Relaxed surfaces of NiGa (Pm-3m)

Miller indices refer to the conventional cell with roughly a = 2.9 Å. A slab's termination, or an adsorbate's site, needn't be the most stable one. Unless it was free, the lattice is the bulk crystal's, which may come from another functional.

A (110) slab with C added as an adsorbate (CGa20Ni20), relaxed in r2SCAN with the first 24 atoms held:
41
Lattice="5.7557 4.0699 0 -5.7557 4.0699 0 0 0 22.1198" pbc="T T F"
Ga -1.439 2.035 5.604
Ga 1.439 2.035 5.604
Ga -1.439 6.105 5.604
Ga 1.439 6.105 5.604
Ni 0 0 5.839
Ni -2.878 4.07 5.839
Ni 0 4.07 5.839
Ni 2.878 4.07 5.839
Ni -2.878 2.035 7.818
Ni 0 2.035 7.818
Ni 2.878 2.035 7.818
Ga -4.317 4.07 7.76
Ga -1.439 4.07 7.76
Ga 1.439 4.07 7.76
Ga 4.317 4.07 7.76
Ni 0 6.105 7.818
Ni 0 0 9.81
Ga -1.439 2.035 9.81
Ga 1.439 2.035 9.81
Ni -2.878 4.07 9.81
Ni 0 4.07 9.81
Ni 2.878 4.07 9.81
Ga -1.439 6.105 9.81
Ga 1.439 6.105 9.81
Ni -0.014 2.024 11.831
Ni 2.892 2.046 11.831
Ga -4.284 4.07 11.817
Ga -1.439 4.07 11.815
Ga 1.407 4.07 11.817
Ni -0.014 6.116 11.831
Ni 2.892 6.094 11.831
Ga 4.317 4.07 11.934
Ni -2.835 4.07 13.789
Ni -0.043 4.07 13.789
Ni -5.46 4.07 13.894
Ni 2.582 4.07 13.894
Ga 1.439 2.035 14.086
Ga -1.439 2.075 14.108
Ga -1.439 6.065 14.108
Ga 1.439 6.105 14.086
C 4.317 4.07 14.343

A (110) slab with C added as an adsorbate (CGa20Ni20), relaxed in r2SCAN with the first 24 atoms held:
41
Lattice="5.7557 4.0699 0 -5.7557 4.0699 0 0 0 22.1198" pbc="T T F"
Ga -1.439 2.035 5.604
Ga 1.439 2.035 5.604
Ga -1.439 6.105 5.604
Ga 1.439 6.105 5.604
Ni 0 0 5.839
Ni -2.878 4.07 5.839
Ni 0 4.07 5.839
Ni 2.878 4.07 5.839
Ni -2.878 2.035 7.818
Ni 0 2.035 7.818
Ni 2.878 2.035 7.818
Ga -4.317 4.07 7.76
Ga -1.439 4.07 7.76
Ga 1.439 4.07 7.76
Ga 4.317 4.07 7.76
Ni 0 6.105 7.818
Ni 0 0 9.81
Ga -1.439 2.035 9.81
Ga 1.439 2.035 9.81
Ni -2.878 4.07 9.81
Ni 0 4.07 9.81
Ni 2.878 4.07 9.81
Ga -1.439 6.105 9.81
Ga 1.439 6.105 9.81
Ga -4.32 4.095 11.84
Ga -1.436 4.063 11.841
Ga 1.437 4.063 11.843
Ga 4.32 4.094 11.839
Ni -2.838 6.115 11.822
Ni 0 6.113 11.807
Ni 2.838 6.115 11.821
Ni -0.002 2.045 11.959
Ni -2.88 4.089 13.742
Ni 2.883 4.088 13.742
Ni -0.002 0.15 13.791
Ni -0.001 3.938 13.794
C -0.002 2.04 13.964
Ga -1.331 6.115 13.983
Ga 1.332 6.115 13.98
Ga -1.896 2.058 14.399
Ga 1.893 2.058 14.39

A (110) slab with CH3 added as an adsorbate (CGa20H3Ni20), relaxed in r2SCAN with the first 24 atoms held:
44
Lattice="5.7557 4.0699 0 -5.7557 4.0699 0 0 0 22.1198" pbc="T T F"
Ga -1.439 2.035 5.604
Ga 1.439 2.035 5.604
Ga -1.439 6.105 5.604
Ga 1.439 6.105 5.604
Ni 0 0 5.839
Ni -2.878 4.07 5.839
Ni 0 4.07 5.839
Ni 2.878 4.07 5.839
Ni -2.878 2.035 7.818
Ni 0 2.035 7.818
Ni 2.878 2.035 7.818
Ga -4.317 4.07 7.76
Ga -1.439 4.07 7.76
Ga 1.439 4.07 7.76
Ga 4.317 4.07 7.76
Ni 0 6.105 7.818
Ni 0 0 9.81
Ga -1.439 2.035 9.81
Ga 1.439 2.035 9.81
Ni -2.878 4.07 9.81
Ni 0 4.07 9.81
Ni 2.878 4.07 9.81
Ga -1.439 6.105 9.81
Ga 1.439 6.105 9.81
Ni -2.849 2.035 11.763
Ga -1.438 4.068 11.81
Ga 4.315 4.068 11.81
Ni -0.029 6.104 11.763
Ni 0.07 2.031 11.924
Ni 2.808 2.031 11.924
Ga -4.317 4.043 11.868
Ga 1.439 4.094 11.862
Ni -2.827 4.036 13.734
Ni 5.705 4.036 13.734
Ni -0.043 4.087 13.732
Ni 2.921 4.087 13.732
Ga -1.455 2.024 13.999
Ga -1.423 6.094 13.999
Ga 1.439 6.097 13.982
Ga 1.439 2.024 14.27
C 1.439 2.039 16.283
H 0.549 2.56 16.632
H 2.329 2.56 16.632
H -4.317 5.084 16.648

A (110) slab with CH3 added as an adsorbate (CGa20H3Ni20), relaxed in r2SCAN with the first 24 atoms held:
44
Lattice="5.7557 4.0699 0 -5.7557 4.0699 0 0 0 22.1198" pbc="T T F"
Ga -1.439 2.035 5.604
Ga 1.439 2.035 5.604
Ga -1.439 6.105 5.604
Ga 1.439 6.105 5.604
Ni 0 0 5.839
Ni -2.878 4.07 5.839
Ni 0 4.07 5.839
Ni 2.878 4.07 5.839
Ni -2.878 2.035 7.818
Ni 0 2.035 7.818
Ni 2.878 2.035 7.818
Ga -4.317 4.07 7.76
Ga -1.439 4.07 7.76
Ga 1.439 4.07 7.76
Ga 4.317 4.07 7.76
Ni 0 6.105 7.818
Ni 0 0 9.81
Ga -1.439 2.035 9.81
Ga 1.439 2.035 9.81
Ni -2.878 4.07 9.81
Ni 0 4.07 9.81
Ni 2.878 4.07 9.81
Ga -1.439 6.105 9.81
Ga 1.439 6.105 9.81
Ni 0 2.018 11.836
Ni 2.876 2.036 11.796
Ga -1.435 4.07 11.831
Ga 1.433 4.07 11.835
Ni 0 6.122 11.836
Ni 2.876 6.104 11.796
Ga -4.345 4.07 11.911
Ga 4.346 4.07 11.915
Ni -2.837 4.07 13.763
Ni -0.007 4.07 13.767
Ni 2.839 4.07 13.768
Ga -1.453 2.053 13.99
Ga 1.448 2.061 13.997
Ga -1.453 6.087 13.99
Ga 1.448 6.079 13.997
Ni -5.738 4.07 14.091
C -5.706 4.07 16.078
H -4.677 4.07 16.432
H -0.46 0.883 16.462
H -0.46 7.256 16.462

A (110) slab with CH3 added as an adsorbate (CGa20H3Ni20), relaxed in r2SCAN with the first 24 atoms held:
44
Lattice="5.7557 4.0699 0 -5.7557 4.0699 0 0 0 22.1198" pbc="T T F"
Ga -1.439 2.035 5.604
Ga 1.439 2.035 5.604
Ga -1.439 6.105 5.604
Ga 1.439 6.105 5.604
Ni 0 0 5.839
Ni -2.878 4.07 5.839
Ni 0 4.07 5.839
Ni 2.878 4.07 5.839
Ni -2.878 2.035 7.818
Ni 0 2.035 7.818
Ni 2.878 2.035 7.818
Ga -4.317 4.07 7.76
Ga -1.439 4.07 7.76
Ga 1.439 4.07 7.76
Ga 4.317 4.07 7.76
Ni 0 6.105 7.818
Ni 0 0 9.81
Ga -1.439 2.035 9.81
Ga 1.439 2.035 9.81
Ni -2.878 4.07 9.81
Ni 0 4.07 9.81
Ni 2.878 4.07 9.81
Ga -1.439 6.105 9.81
Ga 1.439 6.105 9.81
Ni -0.003 1.98 11.822
Ga -4.317 4.016 11.85
Ga 1.439 4.005 11.842
Ni -2.874 6.048 11.824
Ni 0.014 6.032 11.823
Ni 2.865 6.031 11.823
Ga -1.488 4.011 11.884
Ga 4.365 4.011 11.881
Ni -0.056 4.035 13.769
Ni 2.936 4.035 13.768
Ga 1.439 2.115 13.931
Ni -5.658 4.04 13.873
Ni -2.984 4.04 13.877
Ga -1.422 1.985 13.994
Ga 1.439 5.955 13.964
Ga -1.457 6.053 13.995
C -4.316 3.423 15.596
H -5.21 3.984 15.911
H -3.433 3.995 15.918
H 1.443 6.57 16.185
